Relaxed structures from a DFT study of interstitial F in In4AsP3 (P-43m)

They can include metastable forms and reference structures, such as a clean host or a free molecule. Learned potentials proposed many of the starting structures, and made any amorphous part.

A periodic cell (As6FIn24P18, charge -1), relaxed in DD-RSH-CAM:
49
Lattice="-5.9341 -5.9341 5.9341 -5.9341 5.9341 5.9341 -5.9341 0 -11.8683" pbc="T T T"
In -7.42 1.453 -7.455
P -8.861 -3.007 -6.04
As -11.825 -0.041 -5.96
P -8.878 2.941 -5.982
As -5.945 -0.069 -5.921
In -10.333 1.512 -4.459
In -13.324 4.42 -4.459
In -10.246 -4.374 -4.372
In -7.487 -1.618 -4.374
In -4.412 1.449 -4.44
P -11.916 -3.004 -2.996
F -8.869 -2.978 -3.004
P -8.871 0.048 -2.997
P -2.919 -0.03 -2.982
P -11.848 2.94 -2.994
In -7.498 -4.373 -1.621
In -10.255 -1.616 -1.617
In -13.332 1.446 -1.555
In -4.362 -1.545 -1.529
In -7.409 1.511 -1.535
In -10.35 4.388 -1.511
As -11.8 -0.069 -0.07
P -8.88 -3.005 0.047
As -17.729 0.012 0.009
As -5.909 -0.038 -0.038
P -8.866 2.941 -0.013
In -13.331 -1.545 1.454
In -7.411 -1.54 1.5
In -10.32 1.45 1.463
In -4.403 1.482 1.468
In -7.397 4.417 1.468
P -11.83 -2.992 2.935
P -5.902 -3.003 2.934
P -14.806 -0.111 2.94
P -2.945 -0.025 2.922
P -11.757 2.928 2.938
P -5.902 2.946 2.935
P -8.858 -0.027 2.952
In -7.392 -4.463 4.411
In -10.349 -1.515 4.4
In -4.389 -1.545 4.371
In -7.396 1.48 4.404
P -8.887 -2.996 5.882
As -11.878 0.012 5.862
P -8.848 2.939 5.922
In -7.439 -1.545 7.4
In -10.345 1.471 7.391
P -8.886 -0.032 8.85
In -10.343 -1.516 10.336

A periodic cell (As6FIn24P18, net moment 1 μB), relaxed in DD-RSH-CAM:
49
Lattice="-5.9341 -5.9341 5.9341 -5.9341 5.9341 5.9341 -5.9341 0 -11.8683" pbc="T T T"
In -7.42 1.457 -7.451
P -8.864 -3.006 -6.046
As -11.829 -0.041 -5.962
P -8.877 2.935 -5.979
As -5.941 -0.07 -5.914
In -10.332 1.51 -4.456
In -10.236 -4.358 -4.365
In -7.49 -1.619 -4.374
In -4.405 1.455 -4.433
In -13.33 4.418 -4.443
P -11.923 -3.008 -2.999
F -8.868 -2.993 -3.002
P -8.872 0.038 -2.996
P -2.912 -0.034 -2.972
P -11.843 2.936 -2.992
In -7.503 -4.36 -1.626
In -10.254 -1.618 -1.619
In -13.338 1.455 -1.561
In -16.263 -1.523 -1.537
In -4.366 -1.54 -1.525
In -7.41 1.51 -1.537
In -10.355 4.386 -1.503
As -11.802 -0.071 -0.08
P -8.879 -3.008 0.05
As -17.734 -0.009 0.004
As -5.909 -0.039 -0.035
P -8.865 2.934 -0.015
In -13.322 -1.549 1.447
In -7.413 -1.534 1.498
In -10.323 1.458 1.46
In -4.404 1.486 1.465
In -7.408 4.413 1.472
P -11.829 -2.998 2.936
P -5.9 -2.997 2.931
P -14.806 -0.131 2.938
P -8.86 -0.025 2.945
P -2.944 -0.024 2.928
P -11.753 2.929 2.94
P -5.903 2.944 2.934
In -7.386 -4.439 4.414
In -10.343 -1.515 4.388
In -4.394 -1.535 4.371
In -7.398 1.487 4.404
P -8.889 -2.994 5.884
As -11.875 -0.004 5.864
P -8.845 2.942 5.921
In -7.438 -1.54 7.399
In -10.347 1.488 7.386
P -8.889 -0.034 8.844

A periodic cell (As6FIn24P18, net moment 1 μB), relaxed in DD-RSH-CAM:
49
Lattice="-5.9341 -5.9341 5.9341 -5.9341 5.9341 5.9341 -5.9341 0 -11.8683" pbc="T T T"
In -7.428 -1.5 -10.335
P -8.887 0.007 -8.883
In -10.356 -1.501 -7.43
In -7.505 1.491 -7.337
P -8.841 -2.934 -5.953
As -11.862 -0.006 -5.909
As -5.919 0 -5.909
P -8.955 2.964 -5.85
In -10.129 -4.727 -4.756
In -7.424 -1.494 -4.387
In -10.397 1.507 -4.373
F -11.803 -3.713 -4.146
P -5.924 -2.924 -2.918
P -8.881 0.027 -2.946
P -2.941 0.021 -2.943
P -11.872 2.979 -2.938
P -12.326 -2.439 -2.407
In -7.431 -4.401 -1.496
In -4.395 -1.479 -1.482
In -13.353 1.503 -1.512
In -7.427 1.534 -1.485
In -10.361 4.426 -1.491
In -10.272 -1.422 -1.398
P -8.877 -2.968 0.044
As -5.936 -0.004 0.005
P -8.893 2.988 0.021
As -11.855 0.06 0.073
In -10.349 -4.427 1.534
In -13.345 -1.526 1.522
In -7.456 -1.465 1.54
In -4.407 1.483 1.492
In -7.429 4.447 1.523
In -10.358 1.569 1.563
P -5.941 2.911 2.919
P -11.843 -2.964 2.988
P -5.957 -2.92 2.99
P -14.808 -0.013 2.995
P -8.908 0.035 2.998
In -4.39 4.322 4.338
In -10.347 -1.496 4.447
In -7.411 -4.405 4.462
In -7.428 1.515 4.459
As -5.944 5.774 5.797
As -11.866 0.016 5.941
P -8.892 -2.957 5.955
P -8.895 2.981 5.957
In -10.411 1.573 7.45
In -7.523 -1.416 7.458
P -8.981 0.086 8.912
